Relaxed structures from a DFT study of interstitial N in SiC (P63mc)

They can include metastable forms and reference structures, such as a clean host or a free molecule. Learned potentials proposed many of the starting structures, and made any amorphous part.

A periodic cell (C92NSi92, charge +2, atomic moments summing to 0.7 μB), relaxed in r2SCAN:
185
Lattice="1.5389 7.9964 10.0772 10.7724 7.9964 0 -9.2335 10.6619 0" pbc="T T T"
Si 6.152 5.341 0.01
Si -3.079 10.659 -0.001
Si -0.002 10.662 -0.001
Si 6.155 10.659 -0.001
Si -4.627 13.324 0.012
Si -1.546 13.322 0.007
Si 1.54 13.321 0.005
Si 4.627 13.32 0.007
C 1.537 18.57 1.793
C 1.526 2.654 1.886
C -0.001 5.33 1.889
C 3.075 5.328 1.886
C -4.617 7.994 1.886
C -1.538 7.996 1.883
C 1.538 7.997 1.884
C 4.619 7.997 1.886
C 7.696 7.995 1.891
C -6.16 10.661 1.891
C -3.082 10.66 1.886
C -0.002 10.659 1.884
C 3.081 10.66 1.884
C 6.166 10.656 1.892
C 9.241 10.65 1.883
C -4.63 13.324 1.899
C -1.547 13.316 1.889
C 1.54 13.316 1.887
C 4.624 13.316 1.89
C 7.697 13.321 1.885
C -3.08 15.993 1.894
C -0.005 15.967 1.88
C 3.081 15.968 1.88
Si 10.769 9.677 2.248
Si -1.538 4.449 2.507
Si 1.536 4.45 2.507
Si -3.077 7.109 2.511
Si 0 7.115 2.514
Si 3.079 7.113 2.511
Si 6.153 7.108 2.52
Si -4.617 9.77 2.517
Si -1.541 9.773 2.514
Si 1.54 9.775 2.513
Si 4.619 9.773 2.515
Si 7.699 9.77 2.521
Si -6.165 12.436 2.523
Si -3.085 12.433 2.52
Si -0.003 12.433 2.519
Si 3.081 12.433 2.519
Si 6.16 12.433 2.52
Si -4.619 15.105 2.519
Si -1.547 15.089 2.516
Si 1.538 15.087 2.514
Si 4.624 15.09 2.514
Si -0.016 17.732 2.484
Si 3.091 17.733 2.484
N 1.526 19.918 4.023
C 1.558 4.524 4.409
C -0.001 7.133 4.409
C 3.088 7.135 4.407
C -4.626 9.786 4.411
C -1.543 9.781 4.408
C 1.54 9.78 4.407
C 4.62 9.78 4.411
C 7.713 9.79 4.431
C -3.084 12.435 4.414
C -0.004 12.434 4.412
C 3.078 12.437 4.413
C 6.155 12.442 4.416
C -6.176 12.457 4.43
C 9.213 12.519 4.409
C -4.612 15.112 4.415
C -1.552 15.085 4.41
C 1.538 15.088 4.41
C 4.628 15.089 4.409
C 7.686 15.131 4.407
C -0.032 17.71 4.391
C 3.106 17.714 4.39
C -3.07 17.779 4.414
C 1.539 20.944 4.78
Si -0.002 5.383 5.049
Si -1.544 8.014 5.036
Si 1.541 8.013 5.034
Si 4.628 8.01 5.038
Si -3.081 10.662 5.04
Si -0.002 10.662 5.034
Si 3.075 10.665 5.035
Si 6.135 10.673 5.048
Si -4.596 13.337 5.047
Si -1.542 13.314 5.039
Si 1.536 13.314 5.037
Si 4.612 13.321 5.042
Si 7.652 13.38 5.047
Si -0.017 15.936 5.038
Si 3.093 15.939 5.038
Si -6.112 16.046 5.042
Si -3.071 15.998 5.041
Si 6.147 16.007 5.039
Si 1.536 18.384 5.036
Si -1.537 18.658 5.048
Si 4.614 18.659 5.047
Si 9.031 10.857 5.178
Si 3.278 21.519 5.176
C 1.54 8 6.92
C -3.079 10.665 6.926
C 0 10.665 6.922
C 3.076 10.665 6.922
C 6.151 10.668 6.935
C -4.612 13.331 6.933
C -1.537 13.326 6.926
C 1.539 13.327 6.924
C 4.615 13.331 6.93
C 7.685 13.341 6.933
C 10.768 13.337 6.926
C -6.143 16.003 6.926
C -3.076 15.995 6.927
C -0.002 15.99 6.922
C 3.078 15.992 6.923
C 6.154 16.001 6.925
C 9.23 15.999 6.922
C -4.612 18.666 6.923
C -1.538 18.66 6.926
C 1.536 18.681 6.877
C 4.613 18.661 6.925
C -0.028 21.358 7.004
C 3.101 21.357 7.002
Si -0.003 8.889 7.545
Si 3.08 8.89 7.546
Si -7.689 16.884 7.542
Si -1.539 11.55 7.554
Si 1.537 11.552 7.551
Si 4.607 11.556 7.558
Si 7.649 11.582 7.607
Si -3.068 14.217 7.561
Si 0.002 14.21 7.558
Si 3.075 14.213 7.56
Si 6.145 14.23 7.564
Si 9.226 14.231 7.561
Si -4.606 16.894 7.561
Si -1.541 16.879 7.559
Si 1.538 16.87 7.556
Si 4.618 16.881 7.559
Si 7.694 16.887 7.558
Si -0.015 19.548 7.559
Si 3.09 19.547 7.557
Si 6.16 19.547 7.561
Si -3.08 19.552 7.562
Si 1.537 22.245 7.596
Si 4.661 22.24 7.601
C 3.079 8.881 9.439
C 1.538 11.551 9.448
C -1.54 16.882 9.45
C 1.538 16.886 9.443
C 4.616 16.883 9.449
C 10.771 16.877 9.438
C 0 19.545 9.445
C 3.073 19.544 9.443
C 3.078 24.848 9.423
C -1.543 11.551 9.451
C 4.616 11.553 9.454
C -3.076 14.215 9.453
C 0.001 14.216 9.451
C 3.076 14.217 9.452
C 6.154 14.22 9.455
C 9.233 14.216 9.454
C -4.616 16.882 9.454
C 7.695 16.881 9.453
C -3.078 19.549 9.454
C 6.156 19.545 9.452
C -1.552 22.219 9.481
C 1.535 22.209 9.468
C 4.627 22.209 9.472
Si 1.539 7.959 10.001
Si -0.006 10.663 10.046
Si 3.08 10.663 10.048
Si -1.538 13.33 10.073
Si 1.538 13.331 10.07
Si 4.616 13.333 10.075
Si -3.077 15.991 10.076
Si -0.003 15.994 10.072
Si 3.079 15.996 10.073
Si 6.155 15.996 10.075
Si 9.231 15.993 10.072
Si -4.615 18.658 10.073
Si 4.617 18.657 10.075
Si 1.536 23.982 10.074
Si 4.622 23.983 10.074

A periodic cell (C48NSi48, charge -1), relaxed in r2SCAN:
97
Lattice="0 0 10.0772 9.2335 5.3309 0 0 10.6619 0" pbc="T T T"
Si 1.547 2.667 0.003
Si 0.008 5.33 0.004
Si 4.616 13.312 0.005
Si 7.691 13.311 0.003
Si 9.23 15.988 0
C 4.514 8.049 1.679
C 6.165 5.308 1.811
C 7.714 7.991 1.81
C 1.538 2.663 1.886
C 3.087 5.328 1.882
C 1.525 7.993 1.879
C 6.158 10.645 1.882
C 3.068 10.668 1.88
C 9.23 10.653 1.889
C 4.618 13.325 1.89
C 7.691 13.318 1.885
C 9.231 15.986 1.887
Si 6.082 7.145 2.161
Si 3.076 1.775 2.516
Si 1.543 4.44 2.515
Si 7.684 4.443 2.508
Si 4.636 4.458 2.517
Si 3.092 7.118 2.497
Si 9.221 7.104 2.508
Si 4.608 9.744 2.496
Si 7.685 9.738 2.518
Si 1.536 9.768 2.513
Si 6.154 12.423 2.514
Si 9.229 12.43 2.515
N 5.63 7.41 3.686
C 0.034 1.773 4.408
C 1.551 4.436 4.407
C 4.644 4.447 4.418
C 3.05 7.111 4.41
C 7.701 9.736 4.419
C 1.537 9.768 4.406
C 4.596 9.789 4.407
C 3.087 12.442 4.406
C 6.162 12.422 4.406
C 9.231 12.418 4.405
C 7.707 15.065 4.406
C 6.282 7.026 4.891
Si 1.561 2.663 5.027
Si 0.008 5.316 5.028
Si 3.091 5.345 5.022
Si 1.532 7.985 5.026
Si 4.638 7.979 5.009
Si 6.148 10.636 5.022
Si 0.003 10.652 5.024
Si 3.079 10.665 5.027
Si 4.628 13.32 5.027
Si 7.702 13.299 5.027
Si 6.198 5.251 5.147
Si 7.779 7.99 5.149
C 1.552 2.666 6.919
C 0.011 5.324 6.92
C 3.084 5.326 6.911
C 1.524 7.993 6.909
C 0.003 10.654 6.916
C 3.068 10.671 6.91
C 6.158 10.653 6.911
C 4.622 13.313 6.919
C 7.696 13.306 6.919
C 6.171 5.269 7.008
C 4.577 8.018 6.951
C 7.75 8.005 7.01
Si 1.539 0.89 7.549
Si 3.091 3.55 7.548
Si 1.547 6.221 7.545
Si 4.621 6.221 7.536
Si 3.049 8.899 7.533
Si 6.153 8.877 7.538
Si 4.615 11.536 7.545
Si 7.701 11.532 7.549
Si 9.228 14.206 7.548
Si 0.037 3.564 7.582
Si 7.708 6.205 7.567
Si 6.162 14.172 7.581
C 1.53 0.896 9.446
C 3.087 3.549 9.448
C 1.544 6.222 9.446
C 4.613 6.213 9.421
C 7.703 6.21 9.444
C 3.02 8.915 9.397
C 6.157 8.886 9.421
C 4.612 11.539 9.446
C 7.699 11.538 9.448
C 9.218 14.212 9.445
C 0.032 3.568 9.453
C 6.154 14.174 9.452
Si 6.156 5.299 10.021
Si 4.558 8.026 9.951
Si 7.718 8.003 10.022
Si 3.086 5.331 10.07
Si 1.527 8.002 10.068
Si 6.154 10.647 10.07
Si 3.062 10.662 10.07

A periodic cell (C48NSi48, charge +1), relaxed in r2SCAN:
97
Lattice="0 0 10.0772 9.2335 5.3309 0 0 10.6619 0" pbc="T T T"
Si 4.624 13.321 0.002
C 8.129 13.071 1.512
C 1.524 2.63 1.872
C 4.549 2.672 1.894
C 0.048 5.222 1.854
C 3.071 5.333 1.882
C 6.097 5.408 1.883
C 1.607 8 1.851
C 4.623 8.031 1.872
C 7.683 8.006 1.881
C 3.059 10.658 1.881
C 6.173 10.721 1.892
C 9.185 15.953 1.879
N 7.26 13.593 2.381
Si 3.03 1.76 2.518
Si 1.563 4.383 2.511
Si 4.59 4.458 2.524
Si 0.216 6.937 2.492
Si 3.12 7.113 2.51
Si 9.211 7.108 2.511
Si 6.132 7.158 2.517
Si 1.521 9.76 2.518
Si 4.6 9.788 2.516
Si 7.699 9.776 2.522
Si 7.582 4.634 2.619
Si 5.959 12.425 2.656
C 3.054 1.778 4.411
C 1.54 4.437 4.4
C 4.612 4.443 4.419
C 3.078 7.107 4.397
C 6.139 7.126 4.41
C 9.222 7.121 4.401
C 1.52 9.775 4.406
C 4.598 9.775 4.407
C 7.681 9.781 4.41
C 9.231 12.427 4.352
C 7.672 4.51 4.468
C 6.083 12.413 4.49
Si -0.001 0.03 5.045
Si 1.527 2.668 5.036
Si 3.072 5.333 5.034
Si 1.539 7.995 5.011
Si 4.607 8.004 5.036
Si 7.683 8.003 5.034
Si 3.063 10.666 5.034
Si 9.231 10.653 5.02
Si 7.671 13.338 4.962
Si 4.575 2.671 5.075
Si 6.127 5.362 5.069
Si 6.13 10.642 5.059
C 0.004 0.021 6.913
C 1.54 2.666 6.921
C 4.603 2.673 6.946
C 0.008 5.324 6.899
C 3.076 5.333 6.919
C 6.143 5.342 6.941
C 1.55 7.99 6.888
C 4.617 7.999 6.921
C 7.691 7.998 6.919
C 3.076 10.666 6.919
C 6.145 10.65 6.927
C 7.702 13.328 6.886
Si 0.002 3.546 7.541
Si 6.154 3.56 7.535
Si 1.54 6.219 7.535
Si 0.028 8.901 7.481
Si 3.084 8.89 7.538
Si 7.698 11.531 7.495
Si 1.543 0.893 7.554
Si 3.071 3.562 7.564
Si 4.607 6.227 7.559
Si 7.694 6.225 7.551
Si 6.157 8.883 7.56
Si 4.614 11.552 7.556
C 0.011 3.535 9.43
C 1.547 6.217 9.433
C 4.62 6.222 9.45
C 7.697 6.223 9.446
C 0.074 8.913 9.356
C 3.1 8.889 9.429
C 1.544 11.548 9.449
C 7.717 11.505 9.388
C 3.088 3.557 9.456
C 6.165 8.893 9.455
C 4.62 11.553 9.451
C 6.183 14.212 9.457
Si 7.783 13.316 9.81
Si 0.024 5.297 10.041
Si 1.576 7.996 10.032
Si 1.547 2.656 10.064
Si 3.084 5.331 10.071
Si 6.16 5.344 10.072
Si 9.23 5.331 10.052
Si 4.628 8.003 10.064
Si 7.698 8 10.069
Si 3.079 10.659 10.068
Si 6.159 10.677 10.063

A periodic cell (C48NSi48, charge +1), relaxed in r2SCAN:
97
Lattice="0 0 10.0772 9.2335 5.3309 0 0 10.6619 0" pbc="T T T"
Si 4.603 2.668 0.005
Si 6.146 5.334 0.025
Si 1.528 7.999 0.014
Si 4.61 8.001 0.022
Si 6.137 10.665 0.014
Si 7.674 13.336 0.011
C 1.525 2.562 1.775
C 4.599 2.667 1.897
C 3.03 5.305 1.902
C 6.128 5.329 1.911
C 1.523 7.987 1.904
C 4.598 7.982 1.903
C 7.686 7.999 1.892
C 3.067 10.634 1.878
C 6.136 10.659 1.902
C 9.192 10.671 1.863
C 7.671 13.325 1.893
C 9.21 15.965 1.881
Si 1.453 4.33 2.281
Si 4.577 4.44 2.537
Si 7.663 4.436 2.523
Si 3.053 7.096 2.54
Si 6.142 7.109 2.528
Si 9.214 7.073 2.481
Si 1.524 9.765 2.518
Si 4.605 9.758 2.523
Si 7.678 9.779 2.521
Si 3.075 12.4 2.484
Si 6.136 12.44 2.526
Si 9.21 12.451 2.522
C 1.479 3.95 4.074
C 4.551 4.468 4.45
C 7.651 4.476 4.416
C 6.164 7.134 4.423
C 9.211 7.076 4.387
C 3.099 7.178 4.442
C 1.534 9.79 4.415
C 4.647 9.772 4.416
C 7.74 9.817 4.426
C 3.139 12.348 4.387
C 6.144 12.464 4.421
C 9.172 12.563 4.417
N 1.529 5.061 4.788
Si 1.596 2.414 5.043
Si 4.604 2.668 5.05
Si 7.712 8.018 5.044
Si 3.108 10.615 5.039
Si 6.156 10.689 5.049
Si 9.207 15.971 5.039
Si 6.138 5.367 5.057
Si 1.526 8.038 5.051
Si 4.653 8.032 5.06
Si 9.114 10.888 5.128
Si 7.644 13.393 5.053
Si 3.176 5.496 5.208
C 1.548 2.673 6.897
C 4.61 2.675 6.93
C 9.222 5.335 6.919
C 6.148 5.351 6.944
C 1.531 8.011 6.935
C 4.625 8.012 6.947
C 7.695 8.01 6.924
C 3.081 10.658 6.921
C 6.149 10.679 6.934
C 7.673 13.353 6.938
C 3.112 5.376 7.029
C 9.203 10.713 6.976
Si 9.227 8.902 7.531
Si 1.537 11.532 7.544
Si 3.087 3.568 7.56
Si 6.142 3.575 7.574
Si 7.693 6.23 7.564
Si 1.536 6.251 7.595
Si 4.644 6.253 7.623
Si 3.078 8.889 7.571
Si 6.158 8.904 7.57
Si 4.608 11.559 7.565
Si 7.655 11.587 7.594
Si 9.222 14.224 7.568
C 3.067 3.549 9.444
C 9.231 8.888 9.429
C 1.53 11.516 9.414
C 6.139 3.564 9.465
C 1.524 6.228 9.472
C 4.619 6.229 9.498
C 7.686 6.223 9.46
C 3.072 8.876 9.461
C 6.15 8.892 9.464
C 4.604 11.553 9.459
C 7.666 11.564 9.469
C 9.22 14.21 9.459
Si 1.531 2.619 10.004
Si 3.064 5.329 10.072
Si 7.688 8.002 10.074
Si 3.068 10.649 10.069
Si 9.205 10.674 10.052
Si 9.22 15.982 10.07

A periodic cell (C48NSi48, atomic moments summing to 0.5 μB), relaxed in r2SCAN:
97
Lattice="0 0 10.0772 9.2335 5.3309 0 0 10.6619 0" pbc="T T T"
Si 3.108 5.28 -0.001
Si 6.088 10.606 0.001
Si 1.579 7.803 0.09
Si 7.603 13.134 0.095
C 9.215 5.33 1.841
C 1.528 2.675 1.865
C 3.076 5.314 1.889
C 6.141 5.324 1.874
C 1.552 7.953 1.94
C 4.595 7.982 1.884
C 7.666 8.004 1.867
C 6.117 10.645 1.892
C 3.053 10.657 1.872
C 9.214 10.653 1.881
C 4.599 13.313 1.885
C 7.639 13.284 1.944
Si 3.053 1.773 2.507
Si 1.525 4.443 2.514
Si 4.606 4.427 2.518
Si 7.67 4.428 2.487
Si 3.085 7.08 2.548
Si 6.138 7.103 2.509
Si 9.214 7.13 2.483
Si 1.523 9.758 2.485
Si 4.585 9.758 2.518
Si 7.667 9.774 2.514
Si 9.211 12.418 2.534
Si 6.108 12.412 2.551
C 3.058 1.779 4.405
C 4.605 4.437 4.411
C 7.68 4.448 4.381
C 1.524 4.457 4.406
C 3.075 7.099 4.423
C 6.139 7.11 4.407
C 9.214 7.151 4.354
C 1.515 9.778 4.379
C 4.59 9.77 4.412
C 7.671 9.788 4.407
C 6.122 12.432 4.427
C 9.214 12.436 4.414
Si 1.522 2.682 5.016
Si 4.597 2.665 5.046
Si 3.068 5.33 5.039
Si 6.144 5.33 5.028
Si 9.215 5.384 4.95
Si 1.529 7.993 5.011
Si 4.6 7.996 5.043
Si 7.675 8.014 5.018
Si 3.051 10.661 5.028
Si 6.13 10.662 5.043
Si 9.215 10.668 5.04
Si 7.671 13.327 5.017
C 9.216 5.449 6.785
C 1.529 2.7 6.902
C 4.607 2.672 6.931
C 3.063 5.342 6.92
C 6.145 5.335 6.921
C 1.517 8.003 6.894
C 4.591 8.002 6.929
C 7.669 8.029 6.905
C 3.052 10.665 6.921
C 6.135 10.672 6.923
C 9.214 10.674 6.929
C 7.689 13.341 6.906
Si 9.229 14.344 7.341
Si 1.523 0.929 7.519
Si 3.075 3.569 7.549
Si 7.678 6.256 7.518
Si 9.216 8.898 7.546
Si 1.52 6.227 7.561
Si 4.603 6.22 7.552
Si 3.035 8.883 7.555
Si 6.125 8.898 7.55
Si 4.597 11.552 7.553
Si 7.679 11.56 7.566
Si 6.164 14.216 7.559
C 0.027 9.402 9.08
C 1.564 0.984 9.42
C 3.11 3.543 9.441
C 4.613 6.197 9.447
C 7.638 6.303 9.42
C 6.088 8.869 9.442
C 9.216 8.876 9.44
C 4.587 11.526 9.447
C 1.578 6.103 9.455
C 2.993 8.849 9.461
C 7.617 11.432 9.46
C 6.201 14.183 9.464
N 9.203 13.518 9.741
Si 9.221 5.566 10.045
Si 1.556 2.712 10.058
Si 6.164 5.324 10.066
Si 4.577 7.968 10.073
Si 7.643 8.036 10.059
Si 9.213 10.627 10.068
Si 3.03 10.656 10.062
Si 4.615 13.299 10.072

A periodic cell (C48NSi48, atomic moments summing to 0.6 μB), relaxed in r2SCAN:
97
Lattice="0 0 10.0772 9.2335 5.3309 0 0 10.6619 0" pbc="T T T"
Si 1.533 2.673 0.024
Si 4.593 2.651 0.006
Si 3.068 5.338 0.018
Si 6.144 5.324 0.014
Si 9.224 5.331 0.025
Si 1.539 8.021 0.006
Si 7.684 8.002 0.019
Si 9.231 10.674 0.014
Si 7.683 13.329 0.018
C 3.464 10.412 1.554
C 1.477 2.745 1.909
C 6.124 5.3 1.898
C 9.136 5.343 1.91
C 0.006 5.373 1.897
C 3.059 5.352 1.907
C 4.66 7.908 1.874
C 7.681 8.003 1.905
C 1.541 8.07 1.914
C 6.244 10.665 1.876
C 4.553 13.289 1.912
C 7.666 13.33 1.907
Si 4.584 4.445 2.535
Si 7.632 4.435 2.538
Si 1.509 4.498 2.536
Si 3.075 7.134 2.537
Si 6.165 7.062 2.528
Si 9.201 7.126 2.545
Si 4.805 9.656 2.477
Si 7.733 9.786 2.528
N 2.606 10.945 2.512
Si 6.127 12.424 2.538
Si 9.212 12.463 2.535
Si 2.958 1.95 2.671
Si 1.338 9.795 2.668
C 1.509 4.473 4.433
C 4.593 4.468 4.428
C 7.654 4.452 4.435
C 3.05 7.126 4.43
C 6.145 7.111 4.419
C 9.219 7.115 4.444
C 4.607 9.775 4.361
C 7.685 9.779 4.42
C 9.199 12.445 4.427
C 6.125 12.451 4.431
C 3.048 1.886 4.521
C 1.434 9.745 4.518
Si 3.034 10.689 4.937
Si 4.603 8.006 5.028
Si 6.138 10.667 5.027
Si 1.502 2.71 5.098
Si 4.604 2.709 5.081
Si 3.054 5.349 5.055
Si 6.13 5.344 5.058
Si 9.179 5.339 5.097
Si 1.494 7.986 5.079
Si 7.678 8.005 5.053
Si 9.209 10.676 5.057
Si 7.667 13.338 5.056
C 4.613 2.693 6.946
C 3.061 5.338 6.942
C 6.144 5.338 6.946
C 1.513 7.985 6.944
C 4.614 7.995 6.907
C 7.68 8.004 6.941
C 3.068 10.665 6.887
C 6.152 10.663 6.907
C 9.22 10.669 6.945
C 7.679 13.338 6.943
C 1.51 2.685 6.97
C 9.203 5.344 6.969
Si 3.068 8.871 7.508
Si 4.62 11.564 7.508
Si 1.528 0.896 7.557
Si 3.065 3.563 7.578
Si 6.145 3.563 7.585
Si 1.526 6.223 7.583
Si 4.605 6.222 7.561
Si 7.675 6.234 7.59
Si 6.141 8.893 7.553
Si 9.211 8.896 7.588
Si 7.684 11.559 7.56
Si 9.22 14.222 7.578
C 3.084 8.835 9.376
C 4.658 11.568 9.379
C 3.067 3.561 9.473
C 6.144 3.552 9.479
C 1.534 6.23 9.478
C 4.613 6.207 9.451
C 7.685 6.225 9.479
C 6.151 8.888 9.452
C 9.223 8.891 9.478
C 1.548 11.545 9.475
C 7.701 11.559 9.451
C 9.222 14.222 9.473
Si 3.136 10.623 9.887
Si 4.618 7.975 10.061
Si 6.17 10.669 10.062

A periodic cell (C92NSi92, charge +2, atomic moments summing to 0.7 μB), relaxed in r2SCAN:
185
Lattice="1.5389 7.9964 10.0772 10.7724 7.9964 0 -9.2335 10.6619 0" pbc="T T T"
C 2.657 5.086 1.521
C 1.503 2.593 1.863
C -0.082 5.337 1.862
C -4.615 7.999 1.885
C -1.533 7.998 1.886
C 1.57 7.955 1.889
C 7.708 7.999 1.886
C 4.668 8.051 1.889
C -6.151 10.671 1.886
C -3.083 10.667 1.885
C 0 10.65 1.88
C 3.078 10.662 1.886
C 6.167 10.681 1.883
C 9.224 10.658 1.882
C -1.534 13.324 1.887
C 1.537 13.326 1.884
C 4.609 13.329 1.885
C 7.672 13.337 1.88
C -4.633 13.372 1.892
C -3.001 16.005 1.89
C 0.025 15.991 1.881
C 3.087 15.993 1.883
C 1.536 18.635 1.879
N 3.559 5.607 2.268
Si 1.282 4.295 2.534
Si -1.601 4.433 2.52
Si -3.079 7.114 2.519
Si -0.007 7.105 2.529
Si 6.194 7.127 2.535
Si 10.732 9.725 2.52
Si -4.618 9.772 2.521
Si -1.542 9.774 2.52
Si 1.536 9.78 2.515
Si 4.64 9.825 2.522
Si 7.693 9.774 2.517
Si -6.161 12.436 2.533
Si -3.068 12.432 2.522
Si 0.005 12.43 2.514
Si 3.073 12.444 2.514
Si 6.146 12.452 2.517
Si -1.477 15.095 2.526
Si 1.555 15.102 2.515
Si 4.62 15.105 2.516
Si 0.005 17.76 2.521
Si 3.084 17.767 2.516
Si 3.156 7.348 2.646
Si -4.367 15.049 2.648
C 1.536 4.441 4.377
C 0.002 7.106 4.415
C -4.619 9.774 4.414
C -1.541 9.77 4.411
C 1.534 9.771 4.405
C 4.623 9.783 4.413
C 7.696 9.771 4.408
C -6.154 12.443 4.419
C -3.077 12.436 4.412
C -0.004 12.434 4.405
C 3.075 12.438 4.408
C 6.155 12.442 4.411
C 9.228 12.436 4.41
C -1.525 15.104 4.418
C 1.545 15.104 4.408
C 4.618 15.104 4.41
C 7.695 15.104 4.412
C -3.073 17.771 4.425
C 0.003 17.767 4.413
C 3.079 17.773 4.408
C 1.536 20.432 4.41
C 3.087 7.148 4.471
C -4.576 15.09 4.473
Si -0.011 5.334 5.04
Si -1.544 7.997 5.037
Si -3.079 10.656 5.037
Si -0.007 10.661 5.032
Si 3.072 10.662 5.024
Si 6.166 10.667 5.029
Si 9.23 10.658 5.039
Si -1.536 13.324 5.037
Si 1.532 13.325 5.02
Si 4.614 13.328 5.024
Si 7.691 13.331 5.034
Si -6.149 15.996 5.027
Si 0.013 15.994 5.04
Si 3.08 15.997 5.023
Si 6.155 15.993 5.031
Si -1.528 18.661 5.043
Si 1.54 18.654 5.039
Si 4.616 18.655 5.038
Si 3.076 21.313 5.041
Si 1.519 8.012 5.063
Si 4.646 8.021 5.072
Si -4.609 13.302 5.068
Si -3.04 16.004 5.076
C 1.53 7.995 6.934
C -3.08 10.658 6.924
C -0.006 10.658 6.918
C 3.064 10.651 6.908
C 6.165 10.655 6.913
C -4.617 13.32 6.941
C -1.545 13.323 6.921
C 1.522 13.322 6.906
C 4.61 13.323 6.925
C 7.695 13.325 6.923
C 10.771 13.321 6.92
C -6.159 15.99 6.91
C -3.07 15.995 6.945
C 0.002 15.995 6.926
C 3.076 16.003 6.91
C 6.154 15.993 6.923
C 9.23 15.99 6.924
C -4.609 18.662 6.943
C -1.536 18.658 6.929
C 1.539 18.658 6.925
C 4.616 18.657 6.925
C -0.002 21.321 6.924
C 3.075 21.324 6.922
Si 1.528 11.546 7.54
Si 4.612 11.518 7.494
Si -0.013 14.218 7.545
Si 3.046 14.228 7.493
Si 6.164 14.22 7.534
Si -0.01 8.884 7.558
Si 3.072 8.877 7.552
Si -1.543 11.547 7.553
Si 7.697 11.549 7.553
Si -3.077 14.213 7.563
Si 9.233 14.215 7.553
Si -7.698 16.876 7.553
Si -4.617 16.88 7.559
Si -1.531 16.884 7.568
Si 1.537 16.884 7.555
Si 4.616 16.882 7.55
Si 7.694 16.88 7.554
Si -3.068 19.547 7.566
Si 0.002 19.545 7.558
Si 3.077 19.544 7.555
Si 6.155 19.538 7.562
Si 1.535 22.207 7.556
Si 4.614 22.21 7.557
C 3.067 8.865 9.442
C -1.545 11.548 9.446
C 1.527 11.545 9.439
C 4.6 11.486 9.391
C -0.023 14.218 9.438
C 3.014 14.232 9.39
C 9.227 14.212 9.449
C 4.615 16.878 9.449
C 10.766 16.876 9.45
C 3.078 19.545 9.448
C 1.537 22.209 9.449
C 4.612 22.211 9.448
C 3.074 24.869 9.444
C -3.087 14.215 9.452
C 6.136 14.202 9.457
C -4.619 16.88 9.45
C -1.538 16.883 9.458
C 1.543 16.878 9.454
C 7.689 16.873 9.451
C 0 19.545 9.451
C 6.154 19.543 9.454
C -3.078 19.551 9.461
C -1.54 22.21 9.45
Si 4.55 13.288 9.76
Si 3.047 10.627 10.044
Si 1.493 13.32 10.043
Si -0.014 10.654 10.069
Si -1.555 13.326 10.068
Si 7.699 13.315 10.071
Si -3.079 15.992 10.075
Si -0.001 15.993 10.074
Si 3.082 15.996 10.061
Si 6.149 15.999 10.07
Si 9.231 15.989 10.073
Si 12.301 15.978 10.068
Si -4.618 18.655 10.074
Si -1.537 18.658 10.076
Si 1.54 18.658 10.069
Si 4.615 18.661 10.073
Si 7.693 18.657 10.071
Si -3.072 21.326 10.065
Si 0.004 21.319 10.073
Si 3.076 21.322 10.073
Si 6.149 21.322 10.074
Si 1.539 23.983 10.07
Si 4.616 23.986 10.073

A periodic cell (C48NSi48, charge +3), relaxed in HSE06:
97
Lattice="0 0 10.0772 9.2335 5.3309 0 0 10.6619 0" pbc="T T T"
N 8.805 15.743 1.501
C 1.58 2.706 1.887
C 4.619 2.668 1.89
C 0.005 5.345 1.889
C 3.074 5.344 1.877
C 6.105 5.339 1.872
C 1.542 8.007 1.89
C 4.63 7.994 1.889
C 7.707 7.995 1.89
C 3.131 10.678 1.886
C 6.162 10.653 1.876
C 7.674 13.281 1.871
C 0.41 0.242 2.208
Si 3.105 1.793 2.547
Si 4.57 4.437 2.527
Si 1.555 4.505 2.535
Si 3.105 7.092 2.527
Si 6.156 7.111 2.539
Si 4.678 9.756 2.534
Si 7.693 9.806 2.527
Si 6.126 12.402 2.527
Si 9.232 12.439 2.539
Si 7.415 4.282 2.561
Si 0.039 2.133 2.671
Si 1.865 9.628 2.67
C 3.081 1.78 4.428
C 1.545 4.449 4.419
C 4.613 4.443 4.412
C 7.697 4.447 4.381
C 0.002 7.108 4.42
C 3.083 7.105 4.413
C 6.157 7.112 4.42
C 4.624 9.775 4.419
C 7.696 9.782 4.413
C 6.153 12.438 4.412
C 0.007 1.812 4.468
C 1.57 9.763 4.467
Si 0.001 0.002 5.039
Si 4.623 2.671 5.05
Si 0.003 5.33 5.05
Si 6.138 5.342 5.038
Si 4.616 7.999 5.049
Si 7.693 13.31 5.037
Si 1.576 2.69 5.079
Si 3.083 5.332 5.054
Si 1.545 7.955 5.065
Si 7.664 8.024 5.065
Si 3.117 10.682 5.077
Si 6.16 10.667 5.051
C 1.543 2.671 6.948
C 4.617 2.666 6.929
C -0.001 5.33 6.929
C 3.075 5.329 6.933
C 6.143 5.326 6.913
C 9.226 5.327 6.926
C 1.547 7.984 6.93
C 4.615 7.998 6.928
C 7.688 8.011 6.93
C 3.085 10.662 6.946
C 6.152 10.661 6.931
C 7.683 13.321 6.911
Si 6.15 3.552 7.548
Si 7.658 6.238 7.504
Si 1.556 11.559 7.537
Si 9.23 14.175 7.503
Si 3.088 3.558 7.566
Si 1.538 6.209 7.565
Si 4.607 6.223 7.552
Si 3.083 8.879 7.56
Si 6.146 8.89 7.564
Si 9.232 8.892 7.56
Si 7.692 11.541 7.551
Si 4.625 11.557 7.565
C 6.149 3.552 9.445
C 4.603 6.22 9.445
C 7.649 6.236 9.409
C 7.687 11.54 9.444
C 9.224 14.167 9.408
C 1.522 0.879 9.466
C 3.074 3.549 9.458
C -0.001 3.557 9.455
C 1.533 6.22 9.46
C 3.079 8.881 9.455
C 6.155 8.88 9.459
C 4.609 11.551 9.458
Si 9.178 5.299 9.704
Si 6.118 5.322 10.047
Si 7.665 13.3 10.046
Si 1.53 2.68 10.063
Si 4.61 2.662 10.073
Si 3.07 5.33 10.064
Si 1.552 7.992 10.06
Si 4.62 7.991 10.071
Si 7.698 8.012 10.06
Si 3.086 10.647 10.062
Si 6.149 10.656 10.062
Si 9.227 10.667 10.072
